Relaxed structures from a DFT study of N,N-dimethylaniline adsorbed on methylated amorphous SiO2 (a model of SiOCH), with 2.8 Si-CH3 and 1.4 OH per nm²

They can include metastable forms and reference structures, such as a clean host or a free molecule. Learned potentials proposed many of the starting structures, and made any amorphous part.

A slab (C12H31NO56Si29), relaxed in r2SCAN+rVV10 with the first 34 atoms held:
129
Lattice="12.0481 0 0 -0.1842 12.0409 0 0 0 32.5" pbc="T T F"
H 6.495 8.504 6
H 1.397 2.37 6.221
H 5.891 4.253 6.189
H 11.44 11.547 6.236
O 0.269 11.59 6.618
O 0.771 2.226 6.933
O 8.161 3.645 7.092
H 10.634 4.226 7.212
Si 6.606 3.958 7.436
Si 6.571 8.685 7.449
Si 0.771 0.764 7.654
O 7.192 10.182 7.744
H 2.94 4.14 7.884
Si 9.444 3.98 8.027
O 5.941 2.668 8.148
O 7.549 7.546 8.092
O 5.076 8.57 8.086
O 2.237 0.405 8.21
O 6.488 5.182 8.481
O 9.145 0.083 8.704
O 11.695 0.874 8.784
O 9.067 5.368 8.81
O 3.884 10.753 8.875
O 9.703 2.679 8.951
Si 7.654 6.183 8.968
Si 7.948 10.878 9
Si 3.326 0.06 9.346
Si 10.2 1.178 9.301
Si 4.285 9.267 9.312
O 8.806 9.659 9.647
O 2.968 8.441 9.835
O 6.863 11.426 10.101
O 5.329 9.28 10.562
O 2.308 11.819 10.685
Si 3.014 4.295 9.33
O 2.999 5.889 9.473
O 4.471 1.165 9.663
Si 5.367 2.516 9.67
O 4.384 3.747 9.99
O 1.804 3.58 10.141
O 7.3 6.468 10.513
Si 2.841 7.024 10.581
O 6.536 2.63 10.809
O 10.323 1.087 10.904
Si 9.196 9.484 11.217
O 1.399 6.799 11.291
O 11.726 3.256 11.531
O 10.667 10.041 11.502
O 4.131 7.028 11.581
Si 1.295 3.312 11.657
O 9.014 7.968 11.719
Si 7.087 11.468 11.715
Si 10.467 2.33 11.932
O 9.04 3.153 11.877
Si 7.67 7.092 11.949
Si 4.966 8.397 11.914
Si 7.576 2.412 12.039
Si 2.001 0.292 12.129
O 7.929 0.847 12.059
O 8.163 10.347 12.099
O 1.969 1.929 12.22
O 0.312 11.838 12.334
O 6.403 7.963 12.518
O 1.687 4.577 12.623
O 5.855 11.271 12.742
Si 1.151 6.121 12.753
Si 11.422 10.622 12.806
O 3.969 9.245 12.858
O 7.987 5.955 13.025
O 0.269 9.37 13.3
O 2.732 11.616 13.263
O 10.777 1.831 13.423
O 11.695 6.117 13.362
O 7.058 2.758 13.536
H 9.218 3.893 13.74
O 1.926 7.174 13.736
O 10.416 11.271 13.913
Si 3.351 10.271 13.95
Si 1.126 8.476 14.348
H 3.83 4.478 14.405
Si 5.961 11.251 14.408
Si 10.329 0.736 14.536
O 9.158 4.283 14.623
Si 8.492 5.775 14.565
H 7.063 9.12 14.711
H 8.274 10.396 14.716
O 8.762 1.015 14.819
H 2.687 2.347 14.765
O 6.209 0.731 14.931
Si 7.368 1.868 14.91
Si 11.282 6.482 14.937
O 9.693 6.827 14.925
O 2.266 9.491 14.881
O 4.527 10.707 14.944
C 7.272 10.137 15.047
C 3.44 4.246 15.39
O 0.053 7.85 15.382
H 6.249 5.413 15.458
C 2.797 3.035 15.594
H 2.851 0.455 15.7
C 7.095 6.047 15.722
H 6.771 7.088 15.663
H 11.345 4.181 15.801
O 11.117 0.932 15.914
H 0.003 1.218 16.052
H 0.815 5.055 16.091
C 11.775 5.14 16.084
H 7.246 10.151 16.14
H 4.036 6.127 16.256
C 3.558 5.17 16.426
C 7.208 2.774 16.495
H 6.268 3.329 16.539
H 1.524 11.475 16.588
C 2.36 0.305 16.656
H 8.038 3.446 16.691
C 2.259 2.715 16.847
H 7.367 5.841 16.758
N 1.56 1.485 17.008
H 11.462 5.378 17.103
H 7.178 2.017 17.282
H 3.135 0.112 17.41
C 3.038 4.853 17.672
C 2.398 3.636 17.888
H 0.342 0.366 18.258
C 0.915 1.291 18.301
H 0.225 2.11 18.5
H 3.12 5.559 18.49
H 2 3.422 18.869
H 1.641 1.217 19.123

A slab (C12H31NO56Si29), relaxed in r2SCAN+rVV10 with the first 34 atoms held:
129
Lattice="12.0481 0 0 -0.1842 12.0409 0 0 0 32.5" pbc="T T F"
H 6.495 8.504 6
H 1.397 2.37 6.221
H 5.891 4.253 6.189
H 11.44 11.547 6.236
O 0.269 11.59 6.618
O 0.771 2.226 6.933
O 8.161 3.645 7.092
H 10.634 4.226 7.212
Si 6.606 3.958 7.436
Si 6.571 8.685 7.449
Si 0.771 0.764 7.654
O 7.192 10.182 7.744
H 2.94 4.14 7.884
Si 9.444 3.98 8.027
O 5.941 2.668 8.148
O 7.549 7.546 8.092
O 5.076 8.57 8.086
O 2.237 0.405 8.21
O 6.488 5.182 8.481
O 9.145 0.083 8.704
O 11.695 0.874 8.784
O 9.067 5.368 8.81
O 3.884 10.753 8.875
O 9.703 2.679 8.951
Si 7.654 6.183 8.968
Si 7.948 10.878 9
Si 3.326 0.06 9.346
Si 10.2 1.178 9.301
Si 4.285 9.267 9.312
O 8.806 9.659 9.647
O 2.968 8.441 9.835
O 6.863 11.426 10.101
O 5.329 9.28 10.562
O 2.308 11.819 10.685
Si 3.018 4.293 9.328
O 3.015 5.889 9.46
O 4.472 1.164 9.662
Si 5.369 2.513 9.671
O 4.385 3.744 9.994
O 1.803 3.588 10.139
O 7.31 6.452 10.524
Si 2.846 7.02 10.569
O 6.534 2.62 10.815
O 10.323 1.086 10.904
Si 9.195 9.474 11.217
O 1.399 6.791 11.264
O 11.72 3.259 11.519
O 10.667 10.028 11.501
O 4.133 7.028 11.571
Si 1.289 3.31 11.652
O 9.009 7.958 11.724
Si 7.088 11.461 11.715
Si 10.464 2.334 11.926
O 9.036 3.153 11.871
Si 4.96 8.401 11.91
Si 7.579 2.401 12.041
Si 7.661 7.088 11.964
Si 2 0.291 12.13
O 7.937 0.837 12.062
O 8.163 10.338 12.097
O 1.96 1.927 12.208
O 0.314 11.826 12.338
O 6.394 7.969 12.516
O 1.672 4.576 12.619
Si 1.15 6.127 12.73
O 5.856 11.262 12.741
Si 11.419 10.613 12.806
O 3.963 9.24 12.86
O 7.938 5.984 13.089
O 11.698 6.13 13.336
O 0.253 9.359 13.314
O 2.74 11.614 13.255
O 10.776 1.834 13.416
O 7.071 2.742 13.542
H 3.805 4.845 13.469
H 9.193 3.922 13.739
O 1.934 7.18 13.707
O 10.404 11.269 13.902
H 4.985 6.045 13.997
Si 3.354 10.275 13.952
H 5.334 4.328 14.185
C 4.544 5.082 14.237
Si 1.136 8.473 14.346
H 3.712 2.74 14.403
Si 5.968 11.236 14.408
Si 10.335 0.733 14.523
O 9.139 4.292 14.63
Si 8.507 5.8 14.61
H 7.068 9.101 14.708
H 8.279 10.377 14.714
O 8.782 1.017 14.846
O 6.231 0.713 14.927
Si 7.377 1.857 14.923
Si 11.308 6.469 14.922
O 9.731 6.843 14.904
O 2.267 9.494 14.877
O 4.532 10.7 14.943
C 7.277 10.118 15.044
H 2.641 0.794 15.388
C 3.292 2.82 15.397
O 0.095 7.818 15.393
N 3.963 5.148 15.564
H 4.214 7.207 15.573
H 11.285 4.163 15.76
O 11.17 0.924 15.886
H 0.018 1.278 15.901
H 6.409 5.446 15.9
C 7.267 6.111 15.927
H 6.911 7.141 15.856
C 2.668 1.715 15.957
H 0.819 4.922 15.982
C 11.788 5.09 16.03
C 3.376 4.033 16.112
H 7.251 10.133 16.137
C 3.831 6.427 16.227
H 2.783 6.661 16.449
C 7.188 2.768 16.5
H 6.228 3.286 16.536
H 7.993 3.468 16.701
H 7.752 6.006 16.9
H 11.547 5.324 17.07
C 2.106 1.764 17.229
H 4.392 6.464 17.168
H 7.174 2.014 17.291
C 2.826 4.066 17.412
H 1.638 0.89 17.665
C 2.202 2.952 17.948
H 2.88 4.972 17.999
H 1.787 3.015 18.948

A slab (C12H31NO56Si29), relaxed in r2SCAN+rVV10 with the first 34 atoms held:
129
Lattice="12.0481 0 0 -0.1842 12.0409 0 0 0 32.5" pbc="T T F"
H 6.495 8.504 6
H 1.397 2.37 6.221
H 5.891 4.253 6.189
H 11.44 11.547 6.236
O 0.269 11.59 6.618
O 0.771 2.226 6.933
O 8.161 3.645 7.092
H 10.634 4.226 7.212
Si 6.606 3.958 7.436
Si 6.571 8.685 7.449
Si 0.771 0.764 7.654
O 7.192 10.182 7.744
H 2.94 4.14 7.884
Si 9.444 3.98 8.027
O 5.941 2.668 8.148
O 7.549 7.546 8.092
O 5.076 8.57 8.086
O 2.237 0.405 8.21
O 6.488 5.182 8.481
O 9.145 0.083 8.704
O 11.695 0.874 8.784
O 9.067 5.368 8.81
O 3.884 10.753 8.875
O 9.703 2.679 8.951
Si 7.654 6.183 8.968
Si 7.948 10.878 9
Si 3.326 0.06 9.346
Si 10.2 1.178 9.301
Si 4.285 9.267 9.312
O 8.806 9.659 9.647
O 2.968 8.441 9.835
O 6.863 11.426 10.101
O 5.329 9.28 10.562
O 2.308 11.819 10.685
Si 3.015 4.296 9.33
O 3.012 5.891 9.465
O 4.473 1.164 9.662
Si 5.367 2.514 9.67
O 4.384 3.746 9.99
O 1.803 3.594 10.147
O 7.31 6.459 10.519
Si 2.849 7.022 10.576
O 6.536 2.629 10.809
O 10.326 1.09 10.904
Si 9.2 9.484 11.214
O 1.405 6.79 11.282
O 11.727 3.263 11.537
O 10.676 10.03 11.49
O 4.134 7.03 11.58
Si 1.298 3.31 11.663
O 9.019 7.969 11.719
Si 7.089 11.469 11.714
Si 10.467 2.336 11.928
O 9.039 3.158 11.87
Si 4.967 8.399 11.916
Si 7.579 2.412 12.035
Si 7.675 7.093 11.953
Si 2.004 0.29 12.134
O 7.935 0.847 12.057
O 8.168 10.349 12.094
O 1.965 1.925 12.212
O 0.316 11.824 12.337
O 6.406 7.962 12.516
O 1.692 4.571 12.637
Si 1.162 6.115 12.743
O 5.855 11.276 12.74
Si 11.426 10.609 12.798
O 3.975 9.244 12.867
O 8.006 5.975 13.047
O 0.258 9.35 13.307
O 2.737 11.612 13.262
O 10.763 1.827 13.416
O 11.703 6.119 13.353
O 7.07 2.754 13.537
O 1.936 7.167 13.729
H 9.201 3.884 13.763
O 10.4 11.246 13.895
Si 3.357 10.278 13.957
Si 1.14 8.469 14.341
Si 5.966 11.245 14.406
Si 10.333 0.717 14.513
O 9.155 4.282 14.642
Si 8.506 5.781 14.585
H 7.065 9.115 14.677
H 8.28 10.387 14.663
O 8.768 1.001 14.819
O 6.217 0.725 14.937
Si 7.378 1.854 14.903
Si 11.315 6.457 14.935
O 2.266 9.492 14.882
O 9.729 6.801 14.972
C 7.285 10.129 15.016
O 4.534 10.706 14.951
H 6.216 5.566 15.439
O 0.083 7.826 15.391
O 11.248 0.951 15.806
H 11.435 4.136 15.757
C 7.12 6.088 15.754
H 6.902 7.158 15.78
H 0.893 5.026 16.045
C 11.851 5.099 16.053
H 7.284 10.137 16.108
C 7.238 2.775 16.487
H 6.375 3.44 16.489
H 11.184 0.315 16.573
H 8.132 3.348 16.717
H 11.699 9.764 16.73
H 7.368 5.775 16.769
H 11.545 5.306 17.081
H 0.912 10.908 17.207
H 7.08 2.028 17.269
C 0.025 10.375 17.548
N 11.066 11.354 17.936
H 10.274 8.752 18.062
C 9.492 9.476 18.243
C 9.768 10.844 18.213
H 9.088 0.771 18.343
H 0.311 9.715 18.379
C 8.716 11.747 18.418
H 0.613 0.73 18.536
H 8.008 7.961 18.526
C 8.201 9.027 18.507
C 7.17 9.925 18.741
C 7.437 11.29 18.685
H 6.636 12.005 18.834
C 11.775 0.242 18.942
H 6.167 9.571 18.941
H 11.04 1.008 19.175
H 11.86 11.756 19.866

A slab (C12H31NO56Si29), relaxed in r2SCAN+rVV10 with the first 34 atoms held:
129
Lattice="12.0481 0 0 -0.1842 12.0409 0 0 0 32.5" pbc="T T F"
H 6.495 8.504 6
H 1.397 2.37 6.221
H 5.891 4.253 6.189
H 11.44 11.547 6.236
O 0.269 11.59 6.618
O 0.771 2.226 6.933
O 8.161 3.645 7.092
H 10.634 4.226 7.212
Si 6.606 3.958 7.436
Si 6.571 8.685 7.449
Si 0.771 0.764 7.654
O 7.192 10.182 7.744
H 2.94 4.14 7.884
Si 9.444 3.98 8.027
O 5.941 2.668 8.148
O 7.549 7.546 8.092
O 5.076 8.57 8.086
O 2.237 0.405 8.21
O 6.488 5.182 8.481
O 9.145 0.083 8.704
O 11.695 0.874 8.784
O 9.067 5.368 8.81
O 3.884 10.753 8.875
O 9.703 2.679 8.951
Si 7.654 6.183 8.968
Si 7.948 10.878 9
Si 3.326 0.06 9.346
Si 10.2 1.178 9.301
Si 4.285 9.267 9.312
O 8.806 9.659 9.647
O 2.968 8.441 9.835
O 6.863 11.426 10.101
O 5.329 9.28 10.562
O 2.308 11.819 10.685
Si 3.011 4.295 9.329
O 3.001 5.889 9.474
O 4.473 1.164 9.663
Si 5.366 2.516 9.671
O 4.379 3.745 9.993
O 1.796 3.583 10.135
O 7.302 6.464 10.516
Si 2.842 7.025 10.58
O 6.532 2.634 10.814
O 10.318 1.078 10.903
Si 9.197 9.482 11.217
O 1.397 6.808 11.285
O 11.717 3.247 11.525
O 10.67 10.033 11.498
Si 1.284 3.311 11.65
O 4.13 7.029 11.584
O 9.012 7.967 11.721
Si 7.087 11.466 11.715
Si 10.464 2.319 11.933
O 9.041 3.149 11.877
Si 4.964 8.4 11.915
Si 7.576 2.411 12.039
Si 7.667 7.093 11.953
Si 2.001 0.295 12.129
O 7.928 0.846 12.054
O 8.168 10.349 12.1
O 1.968 1.932 12.211
O 0.313 11.834 12.326
O 6.4 7.966 12.518
O 1.662 4.58 12.613
Si 1.141 6.126 12.742
O 5.856 11.27 12.744
Si 11.435 10.61 12.798
O 3.968 9.246 12.861
O 7.975 5.966 13.042
O 11.682 6.142 13.34
O 0.285 9.358 13.284
O 2.732 11.617 13.26
O 10.776 1.809 13.42
O 7.072 2.755 13.541
H 9.203 3.905 13.722
O 1.929 7.163 13.735
H 3.586 3.428 13.802
O 10.439 11.25 13.919
H 4.241 5.043 14.002
Si 3.352 10.277 13.951
Si 1.134 8.473 14.345
Si 5.959 11.254 14.412
Si 10.326 0.712 14.528
C 4.077 4.092 14.509
O 9.156 4.284 14.61
Si 8.496 5.779 14.577
H 7.05 9.121 14.716
H 8.269 10.388 14.728
O 8.761 0.986 14.8
H 5.049 3.654 14.763
O 6.21 0.738 14.926
H 3.314 1.733 14.882
Si 7.383 1.857 14.911
Si 11.288 6.482 14.927
O 9.701 6.826 14.935
O 2.268 9.49 14.881
O 4.524 10.714 14.945
C 7.264 10.135 15.055
O 0.063 7.847 15.38
H 6.262 5.444 15.515
N 3.242 4.313 15.674
H 3.81 6.307 15.683
H 6.824 7.103 15.739
C 2.838 1.913 15.835
H 0.811 4.881 15.826
C 7.127 6.054 15.768
O 11.071 0.94 15.931
H 11.231 4.209 15.874
H 12.029 0.942 16.048
C 11.811 5.116 16.031
H 7.234 10.147 16.147
H 2.194 11.883 16.094
C 2.787 3.211 16.381
C 3.472 5.553 16.392
C 2.303 0.834 16.526
C 7.287 2.745 16.513
H 6.384 3.35 16.604
H 8.159 3.363 16.704
H 7.428 5.824 16.791
H 2.549 5.923 16.844
H 11.734 5.408 17.08
H 4.224 5.449 17.187
H 7.233 1.97 17.283
C 2.226 3.353 17.666
C 1.71 0.995 17.774
H 2.196 4.323 18.141
H 1.297 0.146 18.304
C 1.687 2.267 18.335
H 1.25 2.419 19.315

A slab (C12H31NO56Si29), relaxed in r2SCAN+rVV10 with the first 34 atoms held:
129
Lattice="12.0481 0 0 -0.1842 12.0409 0 0 0 32.5" pbc="T T F"
H 6.495 8.504 6
H 1.397 2.37 6.221
H 5.891 4.253 6.189
H 11.44 11.547 6.236
O 0.269 11.59 6.618
O 0.771 2.226 6.933
O 8.161 3.645 7.092
H 10.634 4.226 7.212
Si 6.606 3.958 7.436
Si 6.571 8.685 7.449
Si 0.771 0.764 7.654
O 7.192 10.182 7.744
H 2.94 4.14 7.884
Si 9.444 3.98 8.027
O 5.941 2.668 8.148
O 7.549 7.546 8.092
O 5.076 8.57 8.086
O 2.237 0.405 8.21
O 6.488 5.182 8.481
O 9.145 0.083 8.704
O 11.695 0.874 8.784
O 9.067 5.368 8.81
O 3.884 10.753 8.875
O 9.703 2.679 8.951
Si 7.654 6.183 8.968
Si 7.948 10.878 9
Si 3.326 0.06 9.346
Si 10.2 1.178 9.301
Si 4.285 9.267 9.312
O 8.806 9.659 9.647
O 2.968 8.441 9.835
O 6.863 11.426 10.101
O 5.329 9.28 10.562
O 2.308 11.819 10.685
Si 3.018 4.293 9.328
O 3.014 5.888 9.46
O 4.472 1.164 9.661
Si 5.368 2.513 9.671
O 4.385 3.744 9.995
O 1.803 3.586 10.138
O 7.311 6.451 10.525
Si 2.845 7.02 10.568
O 6.534 2.619 10.814
O 10.322 1.085 10.904
Si 9.194 9.475 11.218
O 1.397 6.792 11.263
O 11.719 3.259 11.518
O 10.664 10.033 11.504
O 4.131 7.028 11.572
Si 1.288 3.309 11.65
O 9.01 7.959 11.725
Si 7.087 11.461 11.715
Si 10.464 2.333 11.926
O 9.035 3.152 11.874
Si 4.96 8.399 11.91
Si 7.578 2.4 12.041
Si 7.662 7.087 11.965
Si 2 0.291 12.13
O 7.938 0.837 12.062
O 8.159 10.336 12.099
O 1.959 1.927 12.208
O 0.315 11.825 12.34
O 6.393 7.966 12.516
O 1.67 4.577 12.617
Si 1.148 6.127 12.728
O 5.854 11.265 12.741
Si 11.419 10.613 12.809
O 3.965 9.239 12.86
O 7.941 5.985 13.09
O 11.695 6.131 13.335
O 0.25 9.356 13.313
O 2.741 11.615 13.254
O 10.778 1.833 13.416
O 7.067 2.741 13.541
H 3.809 4.802 13.461
H 9.189 3.919 13.737
O 1.933 7.179 13.704
O 10.409 11.271 13.91
H 4.952 6.036 13.988
Si 3.355 10.275 13.95
H 5.339 4.329 14.204
C 4.531 5.066 14.236
Si 1.135 8.472 14.344
H 3.712 2.718 14.41
Si 5.968 11.235 14.409
Si 10.335 0.736 14.525
O 9.136 4.287 14.629
Si 8.508 5.796 14.612
H 7.072 9.101 14.696
H 8.279 10.381 14.72
O 8.781 1.019 14.845
O 6.231 0.711 14.93
Si 7.375 1.857 14.923
Si 11.311 6.466 14.923
O 9.733 6.836 14.915
O 2.266 9.494 14.874
O 4.531 10.7 14.943
C 7.276 10.116 15.043
H 2.664 0.766 15.405
C 3.292 2.8 15.403
O 0.097 7.816 15.393
N 3.925 5.138 15.551
H 4.175 7.197 15.561
H 11.263 4.169 15.791
H 6.903 7.135 15.849
O 11.161 0.938 15.893
H 0.022 1.256 15.911
H 0.825 4.887 15.922
H 6.407 5.439 15.896
C 7.263 6.107 15.924
C 2.681 1.69 15.969
C 11.803 5.085 16.024
C 3.36 4.017 16.11
H 7.244 10.121 16.135
C 3.812 6.414 16.222
C 7.184 2.765 16.501
H 6.222 3.279 16.54
H 2.77 6.644 16.474
H 7.986 3.467 16.705
H 7.743 6.006 16.9
H 11.625 5.34 17.071
H 4.398 6.449 17.148
C 2.119 1.74 17.242
H 7.171 2.008 17.289
C 2.818 4.049 17.414
H 1.659 0.862 17.681
C 2.205 2.932 17.956
H 2.865 4.958 17.997
H 1.792 2.994 18.956

A slab (C12H31NO56Si29), relaxed in r2SCAN+rVV10 with the first 34 atoms held:
129
Lattice="12.0481 0 0 -0.1842 12.0409 0 0 0 32.5" pbc="T T F"
H 6.495 8.504 6
H 1.397 2.37 6.221
H 5.891 4.253 6.189
H 11.44 11.547 6.236
O 0.269 11.59 6.618
O 0.771 2.226 6.933
O 8.161 3.645 7.092
H 10.634 4.226 7.212
Si 6.606 3.958 7.436
Si 6.571 8.685 7.449
Si 0.771 0.764 7.654
O 7.192 10.182 7.744
H 2.94 4.14 7.884
Si 9.444 3.98 8.027
O 5.941 2.668 8.148
O 7.549 7.546 8.092
O 5.076 8.57 8.086
O 2.237 0.405 8.21
O 6.488 5.182 8.481
O 9.145 0.083 8.704
O 11.695 0.874 8.784
O 9.067 5.368 8.81
O 3.884 10.753 8.875
O 9.703 2.679 8.951
Si 7.654 6.183 8.968
Si 7.948 10.878 9
Si 3.326 0.06 9.346
Si 10.2 1.178 9.301
Si 4.285 9.267 9.312
O 8.806 9.659 9.647
O 2.968 8.441 9.835
O 6.863 11.426 10.101
O 5.329 9.28 10.562
O 2.308 11.819 10.685
Si 3.015 4.297 9.33
O 3.011 5.892 9.47
O 4.474 1.164 9.662
Si 5.368 2.515 9.672
O 4.383 3.745 9.99
O 1.801 3.597 10.149
O 7.307 6.463 10.517
Si 2.849 7.024 10.58
O 6.534 2.631 10.816
O 10.324 1.084 10.902
Si 9.201 9.484 11.213
O 1.406 6.793 11.29
O 11.726 3.257 11.539
O 10.68 10.027 11.48
O 4.133 7.034 11.584
Si 1.297 3.312 11.664
O 9.02 7.97 11.72
Si 7.091 11.469 11.715
Si 10.468 2.328 11.929
O 9.043 3.156 11.866
Si 4.969 8.402 11.918
Si 7.582 2.413 12.039
Si 7.675 7.094 11.951
Si 2.002 0.294 12.131
O 7.933 0.848 12.057
O 8.173 10.351 12.097
O 1.968 1.928 12.211
O 0.312 11.832 12.327
O 6.408 7.964 12.518
O 1.686 4.571 12.641
O 5.859 11.274 12.743
Si 1.16 6.116 12.75
Si 11.436 10.604 12.784
O 3.979 9.249 12.871
O 8.007 5.969 13.037
O 0.286 9.351 13.273
O 2.731 11.615 13.26
O 10.76 1.811 13.414
O 11.701 6.127 13.361
O 7.094 2.757 13.548
H 9.226 3.883 13.741
O 1.937 7.162 13.741
O 10.414 11.223 13.895
Si 3.355 10.284 13.955
Si 1.145 8.475 14.331
Si 5.961 11.254 14.41
Si 10.347 0.695 14.513
O 9.201 4.289 14.618
Si 8.514 5.77 14.571
H 7.029 9.112 14.733
H 8.264 10.367 14.712
O 8.781 0.973 14.82
O 6.225 0.734 14.934
Si 7.402 1.847 14.91
Si 11.308 6.479 14.939
O 2.267 9.496 14.88
O 9.716 6.815 14.966
O 4.524 10.726 14.951
C 7.259 10.13 15.051
H 6.249 5.434 15.425
O 0.068 7.861 15.377
C 7.11 6.03 15.729
H 6.812 7.081 15.71
O 11.277 0.94 15.79
H 11.451 4.171 15.79
H 0.889 5.091 16.095
C 11.846 5.144 16.082
H 7.243 10.161 16.143
C 7.298 2.748 16.504
H 11.337 0.299 16.551
H 6.39 3.346 16.575
H 10.634 9.401 16.611
H 8.163 3.38 16.687
H 7.366 5.773 16.758
H 0.516 9.94 17.044
H 11.517 5.364 17.101
H 8.749 7.97 17.144
H 1.386 11.469 17.178
H 7.251 1.984 17.285
C 10.066 9.598 17.511
C 0.705 10.79 17.691
C 8.987 8.786 17.815
N 11.504 11.5 17.992
C 10.406 10.67 18.346
H 0.678 1.205 18.399
H 1.184 10.428 18.611
C 11.937 0.607 18.854
H 11.041 1.223 18.923
C 8.206 9.03 18.941
H 7.358 8.396 19.17
C 9.618 10.916 19.474
C 8.525 10.103 19.759
H 0.206 0.313 19.863
H 9.851 11.734 20.141
H 7.929 10.313 20.639

A slab (C4H20O56Si29), relaxed in r2SCAN+rVV10 with the first 34 atoms held:
109
Lattice="12.0481 0 0 -0.1842 12.0409 0 0 0 32.5" pbc="T T F"
H 6.495 8.504 6
H 1.397 2.37 6.221
H 5.891 4.253 6.189
H 11.44 11.547 6.236
O 0.269 11.59 6.618
O 0.771 2.226 6.933
O 8.161 3.645 7.092
H 10.634 4.226 7.212
Si 6.606 3.958 7.436
Si 6.571 8.685 7.449
Si 0.771 0.764 7.654
O 7.192 10.182 7.744
H 2.94 4.14 7.884
Si 9.444 3.98 8.027
O 5.941 2.668 8.148
O 7.549 7.546 8.092
O 5.076 8.57 8.086
O 2.237 0.405 8.21
O 6.488 5.182 8.481
O 9.145 0.083 8.704
O 11.695 0.874 8.784
O 9.067 5.368 8.81
O 3.884 10.753 8.875
O 9.703 2.679 8.951
Si 7.654 6.183 8.968
Si 7.948 10.878 9
Si 3.326 0.06 9.346
Si 10.2 1.178 9.301
Si 4.285 9.267 9.312
O 8.806 9.659 9.647
O 2.968 8.441 9.835
O 6.863 11.426 10.101
O 5.329 9.28 10.562
O 2.308 11.819 10.685
Si 3.013 4.297 9.331
O 3.008 5.892 9.469
O 4.473 1.164 9.663
Si 5.366 2.515 9.669
O 4.382 3.745 9.99
O 1.8 3.596 10.151
O 7.307 6.466 10.516
Si 2.849 7.024 10.581
O 6.538 2.63 10.806
O 10.324 1.085 10.904
Si 9.202 9.483 11.212
O 1.408 6.794 11.293
O 10.68 10.033 11.478
O 11.729 3.254 11.55
O 4.137 7.031 11.581
Si 1.3 3.314 11.668
O 9.02 7.97 11.72
Si 7.091 11.468 11.715
Si 10.468 2.326 11.934
O 9.043 3.152 11.876
Si 4.969 8.401 11.918
Si 7.576 2.415 12.037
Si 7.675 7.093 11.952
Si 2.009 0.294 12.132
O 7.928 0.849 12.062
O 8.179 10.356 12.097
O 1.972 1.928 12.215
O 0.318 11.833 12.337
O 6.409 7.967 12.517
O 1.689 4.574 12.643
O 5.862 11.264 12.743
Si 1.158 6.12 12.755
Si 11.439 10.602 12.782
O 3.973 9.247 12.866
O 8.004 5.964 13.033
O 0.28 9.352 13.28
O 2.737 11.617 13.263
O 10.762 1.802 13.421
O 11.699 6.125 13.358
O 7.063 2.765 13.535
H 9.212 3.89 13.739
O 1.934 7.169 13.743
O 10.422 11.233 13.898
Si 3.354 10.278 13.957
Si 1.135 8.475 14.346
Si 5.962 11.25 14.41
Si 10.303 0.691 14.506
O 9.167 4.277 14.623
Si 8.5 5.771 14.575
H 7.057 9.12 14.713
H 8.275 10.386 14.726
O 8.761 1.016 14.823
O 6.213 0.734 14.922
Si 7.366 1.872 14.906
Si 11.3 6.478 14.939
O 2.259 9.503 14.881
O 4.53 10.711 14.949
O 9.709 6.806 14.957
C 7.27 10.135 15.053
H 6.229 5.458 15.428
O 0.056 7.856 15.379
C 7.095 6.052 15.723
H 6.808 7.105 15.685
H 11.434 4.164 15.769
O 11.11 0.876 15.897
H 11.932 0.402 16.023
H 0.882 5.07 16.07
C 11.839 5.13 16.066
H 7.241 10.144 16.145
C 7.23 2.774 16.495
H 6.312 3.36 16.546
H 8.082 3.417 16.692
H 7.348 5.815 16.756
H 11.521 5.338 17.09
H 7.178 2.014 17.278
